Relaxed structures: Ce(111) on Ta2C(01−12) (anti-CdI2 structure)

The metal film is strained to fit the substrate, and the learned potential PET-MAD placed it. DFT then relaxed the substrate's upper half and the film's two nearest planes, with the rest of the film rigid.

The strained film alone (48 Ce atoms), relaxed in r2SCAN+rVV10:
48
Lattice="-6.2056 7.2948 0 -9.3085 -7.2948 0 0 0 28.9323" pbc="T T F"
Ce -8.291 -2.711 14.917
Ce -13.989 0.191 15.314
Ce -6.431 1.006 15.533
Ce -11.555 -2.25 15.552
Ce -11.871 1.935 15.588
Ce -5.851 -1.697 15.703
Ce -9.636 0.362 15.675
Ce -8.733 3.791 15.698
Ce -9.474 -4.962 15.774
Ce -2.279 -0.775 15.828
Ce -3.254 2.407 15.79
Ce -5.562 4.537 15.785
Ce -10.292 -2.273 17.965
Ce -8.061 -4.666 18.058
Ce -7.053 -1.516 18.066
Ce -5.508 1.407 18.065
Ce -3.608 -0.848 18.161
Ce -12.287 0.082 18.236
Ce -8.928 0.788 18.233
Ce -10.962 3.167 18.153
Ce -7.681 3.859 18.2
Ce -4.354 4.523 18.205
Ce -2.179 2.082 18.27
Ce -6.465 6.891 18.288
Ce -9.265 -5.614 20.756
Ce -11.334 -3.182 20.756
Ce -7.972 -2.574 20.756
Ce -4.611 -1.967 20.756
Ce -13.402 -0.751 20.756
Ce -10.041 -0.143 20.756
Ce -6.68 0.465 20.756
Ce -3.318 1.073 20.756
Ce -12.11 2.289 20.756
Ce -8.748 2.897 20.756
Ce -5.387 3.505 20.756
Ce -7.455 5.936 20.756
Ce -9.524 -3.79 23.424
Ce -6.162 -3.182 23.424
Ce -11.592 -1.359 23.424
Ce -8.231 -0.751 23.424
Ce -4.87 -0.143 23.424
Ce -1.508 0.465 23.424
Ce -13.661 1.073 23.424
Ce -10.3 1.681 23.424
Ce -6.938 2.289 23.424
Ce -3.577 2.897 23.424
Ce -9.007 4.72 23.424
Ce -5.645 5.328 23.424

The substrate's slab alone (25 C and 50 Ta atoms), relaxed in r2SCAN+rVV10:
75
Lattice="-6.2056 7.2948 0 -9.3085 -7.2948 0 0 0 28.9323" pbc="T T F"
Ta -10.859 -1.873 5.5
Ta -7.756 -1.873 5.5
Ta -4.653 -1.872 5.5
Ta -7.756 5.422 5.5
Ta -4.653 5.422 5.5
C -12.41 -3.366 5.597
C -9.307 -3.366 5.597
C -6.204 -3.366 5.597
C -9.307 3.929 5.597
C -6.204 3.929 5.597
Ta -10.858 -4.801 6.101
Ta -7.756 -4.801 6.101
Ta -10.858 2.494 6.101
Ta -7.756 2.494 6.101
Ta -4.653 2.494 6.101
Ta -9.308 -7.133 7.157
Ta -12.411 0.162 7.157
Ta -9.308 0.162 7.157
Ta -6.205 0.162 7.157
Ta -3.102 0.162 7.157
C -13.962 -1.349 7.527
C -10.859 -1.349 7.527
C -7.756 -1.349 7.527
C -4.653 -1.349 7.527
C -7.756 5.945 7.527
Ta -12.411 -2.846 7.847
Ta -9.308 -2.846 7.847
Ta -6.205 -2.846 7.847
Ta -9.308 4.449 7.847
Ta -6.205 4.449 7.847
Ta -10.86 -5.164 8.99
Ta -7.757 -5.164 8.99
Ta -10.86 2.131 8.99
Ta -7.757 2.131 8.99
Ta -4.654 2.131 8.99
C -9.309 -6.671 9.308
C -12.411 0.624 9.308
C -9.309 0.624 9.308
C -6.206 0.624 9.308
C -3.103 0.624 9.308
Ta -13.963 -0.878 9.62
Ta -10.86 -0.878 9.62
Ta -7.757 -0.878 9.62
Ta -4.654 -0.878 9.62
Ta -1.551 -0.878 9.62
Ta -12.411 -3.196 10.766
Ta -9.308 -3.196 10.766
Ta -6.205 -3.196 10.766
Ta -9.308 4.098 10.766
Ta -6.205 4.098 10.766
C -10.86 -4.692 11.085
C -7.757 -4.692 11.085
C -10.86 2.602 11.085
C -7.757 2.602 11.085
C -4.654 2.602 11.085
Ta -9.309 -6.205 11.456
Ta -12.412 1.09 11.456
Ta -9.309 1.09 11.456
Ta -6.206 1.09 11.456
Ta -3.103 1.09 11.456
Ta -13.963 -1.243 12.513
Ta -10.86 -1.243 12.513
Ta -7.757 -1.243 12.513
Ta -4.654 -1.243 12.513
Ta -7.757 6.052 12.513
C -12.411 -2.677 13.014
C -9.309 -2.677 13.014
C -6.206 -2.677 13.014
C -9.309 4.617 13.014
C -6.206 4.617 13.014
Ta -10.86 -4.169 13.111
Ta -7.757 -4.169 13.111
Ta -10.86 3.126 13.111
Ta -7.757 3.126 13.111
Ta -4.654 3.126 13.111

The strained film alone (48 Ce atoms), relaxed in r2SCAN+rVV10:
48
Lattice="-6.2056 7.2948 0 -9.3085 -7.2948 0 0 0 28.9323" pbc="T T F"
Ce -9.587 -1.746 15.648
Ce -2.848 -0.531 15.649
Ce -10.353 3.717 15.642
Ce -10.876 -4.789 15.658
Ce -7.511 -4.161 15.655
Ce -12.94 -2.363 15.654
Ce -6.237 -1.13 15.66
Ce -15.014 0.079 15.66
Ce -11.646 0.662 15.651
Ce -8.273 1.283 15.667
Ce -4.929 1.889 15.657
Ce -7.005 4.33 15.652
Ce -8.43 -4.932 18.093
Ce -10.496 -2.495 18.095
Ce -7.127 -1.893 18.111
Ce -3.771 -1.291 18.084
Ce -12.559 -0.074 18.095
Ce -9.199 0.551 18.123
Ce -5.832 1.146 18.109
Ce -2.477 1.755 18.105
Ce -11.284 2.965 18.073
Ce -7.919 3.585 18.097
Ce -4.554 4.184 18.095
Ce -6.613 6.622 18.106
Ce -8.967 -3.187 20.714
Ce -5.606 -2.579 20.714
Ce -11.035 -0.755 20.714
Ce -7.674 -0.147 20.714
Ce -4.313 0.46 20.714
Ce -0.951 1.068 20.714
Ce -13.104 1.676 20.714
Ce -9.743 2.284 20.714
Ce -6.381 2.892 20.714
Ce -3.02 3.5 20.714
Ce -8.45 5.324 20.714
Ce -5.088 5.931 20.714
Ce -10.518 -4.403 23.382
Ce -7.157 -3.795 23.382
Ce -12.587 -1.971 23.382
Ce -9.226 -1.363 23.382
Ce -5.864 -0.755 23.382
Ce -2.503 -0.147 23.382
Ce -14.655 0.46 23.382
Ce -11.294 1.068 23.382
Ce -7.933 1.676 23.382
Ce -4.571 2.284 23.382
Ce -10.001 4.108 23.382
Ce -6.64 4.716 23.382
